Relaxed structures from a DFT study of an adlayer of CHC on Cu(111)

They can include metastable forms and reference structures, such as a clean host or a free molecule. Learned potentials proposed many of the starting structures, and made any amorphous part.

A slab (C2Cu64H), relaxed in rev-vdW-DF2 with the first 32 atoms held:
67
Lattice="10.2041 0 0 -5.102 8.837 0 0 0 25" pbc="T T F"
Cu 1.276 0.736 6
Cu 3.826 0.736 6
Cu 6.378 0.736 6
Cu 8.929 0.736 6
Cu 0 2.946 6
Cu 2.551 2.946 6
Cu 5.102 2.946 6
Cu 7.653 2.946 6
Cu -1.276 5.155 6
Cu 1.275 5.155 6
Cu 3.826 5.155 6
Cu 6.378 5.155 6
Cu -2.551 7.364 6
Cu 0 7.364 6
Cu 2.551 7.364 6
Cu 5.102 7.364 6
Cu 0 0 8.083
Cu 2.551 0 8.083
Cu 5.102 0 8.083
Cu 7.653 0 8.083
Cu -1.276 2.209 8.083
Cu 1.275 2.209 8.083
Cu 3.826 2.209 8.083
Cu 6.378 2.209 8.083
Cu -2.551 4.418 8.083
Cu 0 4.418 8.083
Cu 2.551 4.418 8.083
Cu 5.102 4.418 8.083
Cu -3.827 6.628 8.083
Cu -1.276 6.628 8.083
Cu 1.276 6.628 8.083
Cu 3.826 6.628 8.083
Cu -0.043 1.483 10.13
Cu 2.518 1.488 10.147
Cu 5.075 1.492 10.136
Cu 7.614 1.489 10.139
Cu 1.244 3.695 10.147
Cu -0.036 5.907 10.149
Cu 2.524 5.912 10.137
Cu 3.788 8.114 10.142
Cu -1.312 3.714 10.164
Cu 3.796 3.699 10.151
Cu 6.343 3.716 10.172
Cu -2.581 5.91 10.171
Cu 5.09 5.899 10.171
Cu -3.847 8.107 10.162
Cu -1.308 8.117 10.153
Cu 1.223 8.109 10.164
Cu 1.216 0.789 12.193
Cu 3.792 0.794 12.188
Cu 6.324 0.75 12.212
Cu 8.874 0.756 12.207
Cu -0.024 2.939 12.195
Cu 7.603 2.924 12.194
Cu 2.513 2.968 12.218
Cu 5.047 2.962 12.203
Cu -1.243 5.112 12.246
Cu 1.267 5.164 12.191
Cu 3.773 5.173 12.202
Cu 2.494 7.381 12.212
Cu 5.02 7.408 12.193
Cu 6.299 5.153 12.312
Cu -0.051 7.386 12.253
Cu -2.611 7.492 12.253
C -2.687 5.87 13.573
C -1.587 6.473 13.9
H -0.998 6.798 14.752

A slab (C2Cu64H), relaxed in rev-vdW-DF2 with the first 32 atoms held:
67
Lattice="10.2041 0 0 -5.102 8.837 0 0 0 25" pbc="T T F"
Cu 1.276 0.736 6
Cu 3.826 0.736 6
Cu 6.378 0.736 6
Cu 8.929 0.736 6
Cu 0 2.946 6
Cu 2.551 2.946 6
Cu 5.102 2.946 6
Cu 7.653 2.946 6
Cu -1.276 5.155 6
Cu 1.275 5.155 6
Cu 3.826 5.155 6
Cu 6.378 5.155 6
Cu -2.551 7.364 6
Cu 0 7.364 6
Cu 2.551 7.364 6
Cu 5.102 7.364 6
Cu 0 0 8.083
Cu 2.551 0 8.083
Cu 5.102 0 8.083
Cu 7.653 0 8.083
Cu -1.276 2.209 8.083
Cu 1.275 2.209 8.083
Cu 3.826 2.209 8.083
Cu 6.378 2.209 8.083
Cu -2.551 4.418 8.083
Cu 0 4.418 8.083
Cu 2.551 4.418 8.083
Cu 5.102 4.418 8.083
Cu -3.827 6.628 8.083
Cu -1.276 6.628 8.083
Cu 1.276 6.628 8.083
Cu 3.826 6.628 8.083
Cu 5.064 1.491 10.132
Cu -1.304 3.699 10.146
Cu 1.248 3.699 10.147
Cu 3.792 3.696 10.13
Cu 6.336 3.694 10.127
Cu -2.583 5.907 10.147
Cu -1.304 8.12 10.145
Cu 3.804 8.121 10.149
Cu -0.034 1.48 10.172
Cu 2.493 1.48 10.181
Cu 7.632 1.484 10.159
Cu -0.029 5.909 10.152
Cu 2.526 5.923 10.168
Cu 5.066 5.915 10.157
Cu -3.867 8.118 10.165
Cu 1.262 8.116 10.162
Cu 3.797 0.759 12.2
Cu 6.296 0.773 12.199
Cu 8.797 0.826 12.246
Cu -0.035 3.013 12.19
Cu 2.516 2.98 12.2
Cu 5.053 2.968 12.206
Cu 7.592 2.999 12.193
Cu 3.773 5.138 12.196
Cu 6.352 5.146 12.19
Cu -1.306 5.181 12.218
Cu 1.241 5.19 12.219
Cu 5.068 7.275 12.234
Cu -2.554 7.366 12.186
Cu -0.027 7.39 12.218
Cu 1.283 0.792 12.316
Cu 2.518 7.389 12.263
C 0.047 0.059 13.545
C 4.053 8.287 13.881
H 3.479 7.96 14.743

A slab (C2Cu64H), relaxed in rev-vdW-DF2 with the first 32 atoms held:
67
Lattice="10.2041 0 0 -5.102 8.837 0 0 0 25" pbc="T T F"
Cu 1.276 0.736 6
Cu 3.826 0.736 6
Cu 6.378 0.736 6
Cu 8.929 0.736 6
Cu 0 2.946 6
Cu 2.551 2.946 6
Cu 5.102 2.946 6
Cu 7.653 2.946 6
Cu -1.276 5.155 6
Cu 1.275 5.155 6
Cu 3.826 5.155 6
Cu 6.378 5.155 6
Cu -2.551 7.364 6
Cu 0 7.364 6
Cu 2.551 7.364 6
Cu 5.102 7.364 6
Cu 0 0 8.083
Cu 2.551 0 8.083
Cu 5.102 0 8.083
Cu 7.653 0 8.083
Cu -1.276 2.209 8.083
Cu 1.275 2.209 8.083
Cu 3.826 2.209 8.083
Cu 6.378 2.209 8.083
Cu -2.551 4.418 8.083
Cu 0 4.418 8.083
Cu 2.551 4.418 8.083
Cu 5.102 4.418 8.083
Cu -3.827 6.628 8.083
Cu -1.276 6.628 8.083
Cu 1.276 6.628 8.083
Cu 3.826 6.628 8.083
Cu -0.025 1.492 10.131
Cu -1.298 3.695 10.126
Cu 1.246 3.694 10.131
Cu 3.792 3.7 10.146
Cu 6.347 3.7 10.149
Cu -2.582 5.909 10.149
Cu -3.86 8.121 10.146
Cu 1.237 8.123 10.144
Cu 2.548 1.475 10.188
Cu 5.073 1.482 10.171
Cu 7.616 1.492 10.155
Cu -0.035 5.914 10.155
Cu 2.512 5.924 10.163
Cu 5.067 5.912 10.151
Cu -1.298 8.122 10.171
Cu 3.778 8.118 10.163
Cu 1.221 0.76 12.206
Cu 6.43 0.835 12.232
Cu 8.928 0.776 12.192
Cu -0.037 2.967 12.205
Cu 2.503 2.981 12.206
Cu 5.057 3.014 12.189
Cu 7.631 3.004 12.19
Cu -1.337 5.145 12.19
Cu 1.24 5.136 12.192
Cu 3.776 5.191 12.22
Cu 6.326 5.185 12.218
Cu -0.059 7.269 12.233
Cu -2.632 7.369 12.189
Cu 5.045 7.389 12.22
Cu 3.739 0.787 12.337
Cu 2.495 7.396 12.267
C 4.998 0.06 13.551
C 1 8.26 13.828
H 1.569 7.933 14.696

A slab (C2Cu64H), relaxed in rev-vdW-DF2 with the first 32 atoms held:
67
Lattice="10.2041 0 0 -5.102 8.837 0 0 0 25" pbc="T T F"
Cu 1.276 0.736 6
Cu 3.826 0.736 6
Cu 6.378 0.736 6
Cu 8.929 0.736 6
Cu 0 2.946 6
Cu 2.551 2.946 6
Cu 5.102 2.946 6
Cu 7.653 2.946 6
Cu -1.276 5.155 6
Cu 1.275 5.155 6
Cu 3.826 5.155 6
Cu 6.378 5.155 6
Cu -2.551 7.364 6
Cu 0 7.364 6
Cu 2.551 7.364 6
Cu 5.102 7.364 6
Cu 0 0 8.083
Cu 2.551 0 8.083
Cu 5.102 0 8.083
Cu 7.653 0 8.083
Cu -1.276 2.209 8.083
Cu 1.275 2.209 8.083
Cu 3.826 2.209 8.083
Cu 6.378 2.209 8.083
Cu -2.551 4.418 8.083
Cu 0 4.418 8.083
Cu 2.551 4.418 8.083
Cu 5.102 4.418 8.083
Cu -3.827 6.628 8.083
Cu -1.276 6.628 8.083
Cu 1.276 6.628 8.083
Cu 3.826 6.628 8.083
Cu -0.036 1.496 10.135
Cu 2.524 1.491 10.15
Cu -1.303 3.697 10.139
Cu 3.797 3.696 10.15
Cu -2.572 5.904 10.13
Cu -0.027 5.908 10.139
Cu 2.513 5.911 10.135
Cu 5.073 5.91 10.147
Cu -3.857 8.117 10.147
Cu 5.068 1.492 10.172
Cu 7.601 1.482 10.172
Cu 1.262 3.69 10.169
Cu 6.338 3.697 10.162
Cu -1.308 8.128 10.162
Cu 1.241 8.141 10.172
Cu 3.794 8.119 10.153
Cu 1.197 0.746 12.188
Cu 3.699 0.681 12.243
Cu 8.896 0.757 12.206
Cu -0.029 2.965 12.214
Cu 7.651 2.99 12.192
Cu 5.087 3.084 12.243
Cu -1.308 5.174 12.206
Cu 1.244 5.17 12.214
Cu 3.779 5.218 12.188
Cu 6.353 5.214 12.191
Cu -0.04 7.344 12.192
Cu -2.614 7.356 12.191
Cu 2.517 7.382 12.206
Cu 5.056 7.391 12.22
Cu 6.365 0.743 12.323
Cu 2.521 2.963 12.266
C 5.129 1.457 13.57
C 4.023 2.095 13.839
H 3.45 2.426 14.702

A slab (C8Cu64H4), relaxed in rev-vdW-DF2 with the first 32 atoms held:
76
Lattice="10.2041 0 0 -5.102 8.837 0 0 0 25" pbc="T T F"
Cu 1.276 0.736 6
Cu 3.826 0.736 6
Cu 6.378 0.736 6
Cu 8.929 0.736 6
Cu 0 2.946 6
Cu 2.551 2.946 6
Cu 5.102 2.946 6
Cu 7.653 2.946 6
Cu -1.276 5.155 6
Cu 1.275 5.155 6
Cu 3.826 5.155 6
Cu 6.378 5.155 6
Cu -2.551 7.364 6
Cu 0 7.364 6
Cu 2.551 7.364 6
Cu 5.102 7.364 6
Cu 0 0 8.083
Cu 2.551 0 8.083
Cu 5.102 0 8.083
Cu 7.653 0 8.083
Cu -1.276 2.209 8.083
Cu 1.275 2.209 8.083
Cu 3.826 2.209 8.083
Cu 6.378 2.209 8.083
Cu -2.551 4.418 8.083
Cu 0 4.418 8.083
Cu 2.551 4.418 8.083
Cu 5.102 4.418 8.083
Cu -3.827 6.628 8.083
Cu -1.276 6.628 8.083
Cu 1.276 6.628 8.083
Cu 3.826 6.628 8.083
Cu -0.014 1.469 10.124
Cu 3.797 3.704 10.118
Cu -2.565 5.887 10.124
Cu 1.246 8.123 10.118
Cu 2.54 1.466 10.207
Cu 5.072 1.497 10.162
Cu 7.63 1.509 10.199
Cu -1.294 3.685 10.151
Cu 1.26 3.682 10.16
Cu 6.344 3.702 10.168
Cu -0.011 5.884 10.207
Cu 2.521 5.915 10.162
Cu 5.079 5.928 10.199
Cu -3.845 8.104 10.151
Cu -1.291 8.101 10.16
Cu 3.793 8.12 10.168
Cu 1.295 0.743 12.234
Cu 6.373 0.835 12.219
Cu 8.848 0.806 12.223
Cu -0.026 2.925 12.174
Cu 2.517 2.873 12.219
Cu 5.019 3.004 12.202
Cu -1.255 5.162 12.234
Cu 6.297 5.225 12.223
Cu 3.822 5.253 12.219
Cu -2.577 7.343 12.174
Cu -0.034 7.292 12.219
Cu 2.468 7.423 12.202
Cu 3.798 0.717 12.317
Cu 7.597 2.973 12.297
Cu 1.247 5.135 12.317
Cu 5.046 7.392 12.297
C 5.035 0.029 13.604
C 7.612 4.332 13.631
C 2.484 4.447 13.604
C 5.061 8.75 13.631
C 3.607 3.812 13.813
C 1.056 8.231 13.813
C -0.061 1.172 13.92
C -2.612 5.59 13.92
H 4.229 3.466 14.637
H 1.678 7.885 14.637
H -0.07 1.915 14.71
H -2.62 6.333 14.71

A slab (C8Cu64H4), relaxed in rev-vdW-DF2 with the first 32 atoms held:
76
Lattice="10.2041 0 0 -5.102 8.837 0 0 0 25" pbc="T T F"
Cu 1.276 0.736 6
Cu 3.826 0.736 6
Cu 6.378 0.736 6
Cu 8.929 0.736 6
Cu 0 2.946 6
Cu 2.551 2.946 6
Cu 5.102 2.946 6
Cu 7.653 2.946 6
Cu -1.276 5.155 6
Cu 1.275 5.155 6
Cu 3.826 5.155 6
Cu 6.378 5.155 6
Cu -2.551 7.364 6
Cu 0 7.364 6
Cu 2.551 7.364 6
Cu 5.102 7.364 6
Cu 0 0 8.083
Cu 2.551 0 8.083
Cu 5.102 0 8.083
Cu 7.653 0 8.083
Cu -1.276 2.209 8.083
Cu 1.275 2.209 8.083
Cu 3.826 2.209 8.083
Cu 6.378 2.209 8.083
Cu -2.551 4.418 8.083
Cu 0 4.418 8.083
Cu 2.551 4.418 8.083
Cu 5.102 4.418 8.083
Cu -3.827 6.628 8.083
Cu -1.276 6.628 8.083
Cu 1.276 6.628 8.083
Cu 3.826 6.628 8.083
Cu -0.017 1.486 10.129
Cu 2.524 1.486 10.146
Cu 5.085 1.486 10.129
Cu 7.626 1.486 10.146
Cu -0.008 5.905 10.125
Cu 5.094 5.905 10.125
Cu -1.301 3.686 10.213
Cu 1.248 3.696 10.161
Cu 3.801 3.686 10.212
Cu 6.35 3.696 10.16
Cu -2.564 5.899 10.159
Cu 2.538 5.899 10.159
Cu -3.858 8.12 10.171
Cu -1.315 8.098 10.198
Cu 1.244 8.12 10.171
Cu 3.787 8.098 10.198
Cu 1.24 0.713 12.224
Cu 6.342 0.713 12.223
Cu 3.793 0.763 12.173
Cu 8.895 0.763 12.172
Cu -0.073 2.977 12.24
Cu 5.029 2.977 12.239
Cu 1.267 5.114 12.201
Cu 6.369 5.114 12.201
Cu -1.267 5.192 12.214
Cu 3.835 5.192 12.213
Cu -0.104 7.423 12.225
Cu 4.998 7.423 12.225
Cu 2.563 2.985 12.289
Cu 7.665 2.985 12.29
Cu -2.581 7.397 12.313
Cu 2.521 7.397 12.313
C 1.408 2.294 13.631
C 6.508 2.293 13.631
C -3.781 6.668 13.605
C 1.321 6.668 13.605
C 0.193 6.08 13.864
C 5.295 6.079 13.864
C 0.302 1.724 13.958
C 5.402 1.723 13.956
H -0.364 1.369 14.735
H 4.736 1.369 14.734
H -0.446 5.741 14.676
H 4.657 5.74 14.675

A slab (C8Cu64H4), relaxed in rev-vdW-DF2 with the first 32 atoms held:
76
Lattice="10.2041 0 0 -5.102 8.837 0 0 0 25" pbc="T T F"
Cu 1.276 0.736 6
Cu 3.826 0.736 6
Cu 6.378 0.736 6
Cu 8.929 0.736 6
Cu 0 2.946 6
Cu 2.551 2.946 6
Cu 5.102 2.946 6
Cu 7.653 2.946 6
Cu -1.276 5.155 6
Cu 1.275 5.155 6
Cu 3.826 5.155 6
Cu 6.378 5.155 6
Cu -2.551 7.364 6
Cu 0 7.364 6
Cu 2.551 7.364 6
Cu 5.102 7.364 6
Cu 0 0 8.083
Cu 2.551 0 8.083
Cu 5.102 0 8.083
Cu 7.653 0 8.083
Cu -1.276 2.209 8.083
Cu 1.275 2.209 8.083
Cu 3.826 2.209 8.083
Cu 6.378 2.209 8.083
Cu -2.551 4.418 8.083
Cu 0 4.418 8.083
Cu 2.551 4.418 8.083
Cu 5.102 4.418 8.083
Cu -3.827 6.628 8.083
Cu -1.276 6.628 8.083
Cu 1.276 6.628 8.083
Cu 3.826 6.628 8.083
Cu 2.544 1.485 10.143
Cu 7.646 1.485 10.143
Cu -2.591 5.903 10.144
Cu -0.048 5.891 10.148
Cu 2.511 5.903 10.144
Cu 5.054 5.891 10.148
Cu -0.003 1.467 10.15
Cu 5.099 1.467 10.15
Cu -1.31 3.71 10.166
Cu 1.248 3.681 10.181
Cu 3.792 3.71 10.166
Cu 6.35 3.681 10.181
Cu -3.838 8.129 10.162
Cu -1.292 8.108 10.194
Cu 1.264 8.129 10.162
Cu 3.81 8.108 10.194
Cu 3.869 0.703 12.224
Cu 8.971 0.703 12.224
Cu -0.098 2.938 12.206
Cu 5.004 2.938 12.206
Cu 2.478 3.003 12.236
Cu 7.58 3.003 12.236
Cu 1.138 5.096 12.219
Cu 6.24 5.096 12.219
Cu -2.541 7.433 12.229
Cu 0.033 7.355 12.223
Cu 2.561 7.433 12.229
Cu 5.135 7.355 12.223
Cu 1.257 0.747 12.283
Cu 6.36 0.747 12.283
Cu -1.343 5.167 12.286
Cu 3.759 5.167 12.286
C 2.429 1.438 13.63
C 7.531 1.438 13.63
C -2.554 5.855 13.6
C 2.548 5.855 13.6
C -3.679 6.479 13.826
C 1.423 6.479 13.826
C 3.556 2.011 13.905
C 8.658 2.011 13.905
H -0.897 2.355 14.704
H 4.205 2.355 14.704
H 0.811 6.814 14.661
H 5.913 6.814 14.661

A slab (C8Cu64H4), relaxed in rev-vdW-DF2 with the first 32 atoms held:
76
Lattice="10.2041 0 0 -5.102 8.837 0 0 0 25" pbc="T T F"
Cu 1.276 0.736 6
Cu 3.826 0.736 6
Cu 6.378 0.736 6
Cu 8.929 0.736 6
Cu 0 2.946 6
Cu 2.551 2.946 6
Cu 5.102 2.946 6
Cu 7.653 2.946 6
Cu -1.276 5.155 6
Cu 1.275 5.155 6
Cu 3.826 5.155 6
Cu 6.378 5.155 6
Cu -2.551 7.364 6
Cu 0 7.364 6
Cu 2.551 7.364 6
Cu 5.102 7.364 6
Cu 0 0 8.083
Cu 2.551 0 8.083
Cu 5.102 0 8.083
Cu 7.653 0 8.083
Cu -1.276 2.209 8.083
Cu 1.275 2.209 8.083
Cu 3.826 2.209 8.083
Cu 6.378 2.209 8.083
Cu -2.551 4.418 8.083
Cu 0 4.418 8.083
Cu 2.551 4.418 8.083
Cu 5.102 4.418 8.083
Cu -3.827 6.628 8.083
Cu -1.276 6.628 8.083
Cu 1.276 6.628 8.083
Cu 3.826 6.628 8.083
Cu 2.529 1.49 10.12
Cu -1.302 3.681 10.136
Cu 3.806 3.719 10.122
Cu 6.36 3.706 10.15
Cu -1.301 8.107 10.148
Cu 1.253 8.105 10.134
Cu -0.006 1.49 10.178
Cu 5.06 1.468 10.184
Cu 7.622 1.478 10.173
Cu 1.241 3.73 10.177
Cu -2.585 5.91 10.212
Cu -0.033 5.897 10.175
Cu 2.541 5.917 10.171
Cu 5.074 5.921 10.152
Cu -3.862 8.12 10.153
Cu 3.813 8.148 10.205
Cu 2.537 2.973 12.134
Cu 6.306 0.728 12.239
Cu 1.262 0.781 12.237
Cu 5.034 2.939 12.182
Cu 0.059 3.009 12.218
Cu 7.515 2.975 12.217
Cu -1.323 5.121 12.241
Cu 3.757 5.126 12.234
Cu -0.109 7.395 12.201
Cu 2.579 7.452 12.209
Cu 3.781 0.784 12.273
Cu 8.906 0.787 12.31
Cu 1.25 5.165 12.308
Cu 6.35 5.157 12.259
Cu -2.595 7.369 12.263
Cu 5.079 7.434 12.253
C 8.91 2.206 13.579
C 5.039 6.131 13.63
C 1.254 6.578 13.576
C 2.54 0.025 13.663
C -1.316 3.486 13.83
C 1.258 7.847 13.854
C 5.011 4.908 14.013
H -1.311 4.171 14.676
H 1.255 8.54 14.691
H 4.979 4.163 14.795
C -2.691 8.784 14.895
H -2.832 8.712 15.956

A slab (C10Cu64H5), relaxed in rev-vdW-DF2 with the first 32 atoms held:
79
Lattice="10.2041 0 0 -5.102 8.837 0 0 0 25" pbc="T T F"
Cu 1.276 0.736 6
Cu 3.826 0.736 6
Cu 6.378 0.736 6
Cu 8.929 0.736 6
Cu 0 2.946 6
Cu 2.551 2.946 6
Cu 5.102 2.946 6
Cu 7.653 2.946 6
Cu -1.276 5.155 6
Cu 1.275 5.155 6
Cu 3.826 5.155 6
Cu 6.378 5.155 6
Cu -2.551 7.364 6
Cu 0 7.364 6
Cu 2.551 7.364 6
Cu 5.102 7.364 6
Cu 0 0 8.083
Cu 2.551 0 8.083
Cu 5.102 0 8.083
Cu 7.653 0 8.083
Cu -1.276 2.209 8.083
Cu 1.275 2.209 8.083
Cu 3.826 2.209 8.083
Cu 6.378 2.209 8.083
Cu -2.551 4.418 8.083
Cu 0 4.418 8.083
Cu 2.551 4.418 8.083
Cu 5.102 4.418 8.083
Cu -3.827 6.628 8.083
Cu -1.276 6.628 8.083
Cu 1.276 6.628 8.083
Cu 3.826 6.628 8.083
Cu 1.256 3.696 10.128
Cu 3.827 3.672 10.147
Cu 6.362 3.696 10.141
Cu 3.821 8.112 10.149
Cu -0.027 1.496 10.187
Cu 2.532 1.492 10.177
Cu 5.099 1.479 10.205
Cu 7.607 1.47 10.192
Cu -1.289 3.664 10.151
Cu -2.587 5.912 10.153
Cu -0.018 5.909 10.18
Cu 2.523 5.921 10.158
Cu 5.076 5.894 10.182
Cu -3.856 8.12 10.155
Cu -1.319 8.114 10.152
Cu 1.244 8.113 10.152
Cu 1.246 0.814 12.226
Cu 3.764 0.802 12.227
Cu 8.945 0.803 12.22
Cu 7.658 2.931 12.207
Cu 2.559 2.961 12.197
Cu -1.342 5.154 12.162
Cu 1.222 5.233 12.23
Cu 3.756 5.159 12.206
Cu -0.084 7.313 12.236
Cu 2.521 7.338 12.225
Cu 5.027 7.328 12.245
Cu -2.586 7.351 12.241
Cu 6.334 0.7 12.346
Cu -0.035 2.995 12.275
Cu 5.07 2.965 12.266
Cu 6.329 5.193 12.258
C 1.142 3.65 13.628
C -3.884 8.389 13.617
C 2.757 8.605 13.637
C 6.222 3.576 13.665
C -0.336 8.532 13.673
C 2.258 4.263 13.879
C 7.36 4.071 13.993
C -3.955 7.192 14.051
C 4.421 0.681 14.365
C 8.297 0.662 14.394
H -2.132 4.407 14.736
H 2.902 4.612 14.681
H 6.224 6.462 14.846
H 4.237 1.405 15.139
H 8.58 1.327 15.19

A slab (C10Cu64H5), relaxed in rev-vdW-DF2 with the first 32 atoms held:
79
Lattice="10.2041 0 0 -5.102 8.837 0 0 0 25" pbc="T T F"
Cu 1.276 0.736 6
Cu 3.826 0.736 6
Cu 6.378 0.736 6
Cu 8.929 0.736 6
Cu 0 2.946 6
Cu 2.551 2.946 6
Cu 5.102 2.946 6
Cu 7.653 2.946 6
Cu -1.276 5.155 6
Cu 1.275 5.155 6
Cu 3.826 5.155 6
Cu 6.378 5.155 6
Cu -2.551 7.364 6
Cu 0 7.364 6
Cu 2.551 7.364 6
Cu 5.102 7.364 6
Cu 0 0 8.083
Cu 2.551 0 8.083
Cu 5.102 0 8.083
Cu 7.653 0 8.083
Cu -1.276 2.209 8.083
Cu 1.275 2.209 8.083
Cu 3.826 2.209 8.083
Cu 6.378 2.209 8.083
Cu -2.551 4.418 8.083
Cu 0 4.418 8.083
Cu 2.551 4.418 8.083
Cu 5.102 4.418 8.083
Cu -3.827 6.628 8.083
Cu -1.276 6.628 8.083
Cu 1.276 6.628 8.083
Cu 3.826 6.628 8.083
Cu 5.074 1.492 10.143
Cu 6.339 3.699 10.128
Cu -2.582 5.899 10.145
Cu 2.533 5.889 10.147
Cu 5.076 5.93 10.15
Cu -0.023 1.49 10.158
Cu 2.519 1.486 10.201
Cu 7.641 1.458 10.159
Cu -1.302 3.696 10.181
Cu 1.24 3.686 10.159
Cu 3.803 3.691 10.175
Cu -0.016 5.894 10.153
Cu -3.846 8.093 10.2
Cu -1.309 8.136 10.155
Cu 1.225 8.122 10.172
Cu 3.837 8.106 10.164
Cu 2.504 7.38 12.137
Cu 6.365 0.714 12.235
Cu 1.293 0.759 12.223
Cu 5.065 3.014 12.224
Cu 7.579 2.959 12.175
Cu -1.336 5.146 12.249
Cu 1.263 5.225 12.234
Cu 3.795 5.202 12.239
Cu 6.353 5.164 12.19
Cu -2.551 7.372 12.235
Cu 3.786 0.755 12.268
Cu 8.822 0.755 12.25
Cu -0.122 2.936 12.257
Cu 2.529 2.986 12.251
Cu -0.024 7.379 12.252
Cu 5.072 7.314 12.396
C 9.992 0.257 13.647
C 4.923 1.436 13.635
C 0.996 3.596 13.627
C 5.085 5.569 13.726
C -1.295 6.631 13.656
C 6.031 2.003 13.955
C 2.032 4.212 14.043
C -4.203 8.643 14.073
H 6.7 2.375 14.721
H 2.71 4.605 14.786
H -3.499 8.282 14.809
C 5.269 5.438 14.944
C -1.195 6.531 14.889
H 5.446 5.352 16
H -1.075 6.427 15.95

A slab (C10Cu64H5), relaxed in rev-vdW-DF2 with the first 32 atoms held:
79
Lattice="10.2041 0 0 -5.102 8.837 0 0 0 25" pbc="T T F"
Cu 1.276 0.736 6
Cu 3.826 0.736 6
Cu 6.378 0.736 6
Cu 8.929 0.736 6
Cu 0 2.946 6
Cu 2.551 2.946 6
Cu 5.102 2.946 6
Cu 7.653 2.946 6
Cu -1.276 5.155 6
Cu 1.275 5.155 6
Cu 3.826 5.155 6
Cu 6.378 5.155 6
Cu -2.551 7.364 6
Cu 0 7.364 6
Cu 2.551 7.364 6
Cu 5.102 7.364 6
Cu 0 0 8.083
Cu 2.551 0 8.083
Cu 5.102 0 8.083
Cu 7.653 0 8.083
Cu -1.276 2.209 8.083
Cu 1.275 2.209 8.083
Cu 3.826 2.209 8.083
Cu 6.378 2.209 8.083
Cu -2.551 4.418 8.083
Cu 0 4.418 8.083
Cu 2.551 4.418 8.083
Cu 5.102 4.418 8.083
Cu -3.827 6.628 8.083
Cu -1.276 6.628 8.083
Cu 1.276 6.628 8.083
Cu 3.826 6.628 8.083
Cu 1.253 3.701 10.139
Cu 3.817 3.679 10.144
Cu 6.371 3.693 10.137
Cu -1.323 8.091 10.139
Cu 1.233 8.116 10.142
Cu 3.826 8.113 10.142
Cu -0.027 1.484 10.204
Cu 2.501 1.486 10.152
Cu 5.104 1.492 10.175
Cu 7.645 1.502 10.156
Cu -1.287 3.704 10.206
Cu -2.599 5.904 10.176
Cu -0.022 5.902 10.157
Cu 2.52 5.934 10.159
Cu 5.059 5.888 10.18
Cu -3.846 8.097 10.179
Cu 3.813 0.755 12.129
Cu 6.344 0.758 12.235
Cu 8.914 0.757 12.243
Cu 2.571 2.897 12.201
Cu 7.667 2.946 12.243
Cu 6.261 5.129 12.23
Cu -1.35 5.162 12.239
Cu 3.704 5.155 12.23
Cu 1.215 5.25 12.206
Cu 5.016 7.292 12.25
Cu -0.015 7.448 12.217
Cu 2.511 7.395 12.23
Cu 1.268 0.756 12.263
Cu -0.022 2.95 12.284
Cu 5.053 2.934 12.263
Cu -2.587 7.362 12.32
C 7.598 0.007 13.643
C 1.177 3.643 13.582
C 6.206 3.57 13.667
C -1.115 6.433 13.663
C -4.017 8.341 13.674
C 2.275 4.298 13.83
C 7.262 3.708 14.333
C 5.848 7.293 14.283
C -0.569 7.218 14.465
H 2.888 4.613 14.672
C 7.735 0.089 14.873
H 5.73 6.54 15.044
H -2.184 3.875 15.079
H -0.174 7.845 15.243
H 7.888 0.179 15.932

A slab (C10Cu64H5), relaxed in rev-vdW-DF2 with the first 32 atoms held:
79
Lattice="10.2041 0 0 -5.102 8.837 0 0 0 25" pbc="T T F"
Cu 1.276 0.736 6
Cu 3.826 0.736 6
Cu 6.378 0.736 6
Cu 8.929 0.736 6
Cu 0 2.946 6
Cu 2.551 2.946 6
Cu 5.102 2.946 6
Cu 7.653 2.946 6
Cu -1.276 5.155 6
Cu 1.275 5.155 6
Cu 3.826 5.155 6
Cu 6.378 5.155 6
Cu -2.551 7.364 6
Cu 0 7.364 6
Cu 2.551 7.364 6
Cu 5.102 7.364 6
Cu 0 0 8.083
Cu 2.551 0 8.083
Cu 5.102 0 8.083
Cu 7.653 0 8.083
Cu -1.276 2.209 8.083
Cu 1.275 2.209 8.083
Cu 3.826 2.209 8.083
Cu 6.378 2.209 8.083
Cu -2.551 4.418 8.083
Cu 0 4.418 8.083
Cu 2.551 4.418 8.083
Cu 5.102 4.418 8.083
Cu -3.827 6.628 8.083
Cu -1.276 6.628 8.083
Cu 1.276 6.628 8.083
Cu 3.826 6.628 8.083
Cu 1.252 3.702 10.126
Cu 6.327 3.682 10.148
Cu 5.077 5.916 10.139
Cu 3.821 8.119 10.12
Cu -0.021 1.496 10.16
Cu 2.503 1.478 10.198
Cu 5.076 1.505 10.181
Cu 7.633 1.463 10.152
Cu -1.286 3.711 10.167
Cu 3.8 3.672 10.176
Cu -2.592 5.891 10.159
Cu -0.025 5.91 10.161
Cu 2.535 5.897 10.18
Cu -3.834 8.103 10.181
Cu -1.294 8.122 10.169
Cu 1.248 8.124 10.178
Cu 7.624 2.969 12.136
Cu 3.742 0.76 12.22
Cu 8.857 0.806 12.218
Cu -0.04 2.972 12.243
Cu 2.469 2.981 12.234
Cu -1.339 5.114 12.24
Cu 6.336 5.139 12.227
Cu 1.261 5.199 12.245
Cu 3.774 5.175 12.223
Cu 5.066 7.312 12.206
Cu -2.606 7.367 12.236
Cu 2.566 7.397 12.19
Cu 1.253 0.757 12.294
Cu 6.401 0.771 12.25
Cu 0.072 7.426 12.263
Cu 5.06 3.009 12.403
C 0.07 0.047 13.604
C -1.072 6.746 13.599
C 5.247 1.22 13.676
C 1.218 3.72 13.664
C 5.067 4.743 13.727
C 4.055 8.314 13.904
C -2.099 6.139 14.041
C 4.132 1.658 14.101
H 3.398 7.952 14.686
H 3.422 2.019 14.831
H -2.781 5.753 14.784
C 1.123 3.8 14.898
C 4.888 4.882 14.946
H 1.008 3.886 15.961
H 4.715 4.969 16.001
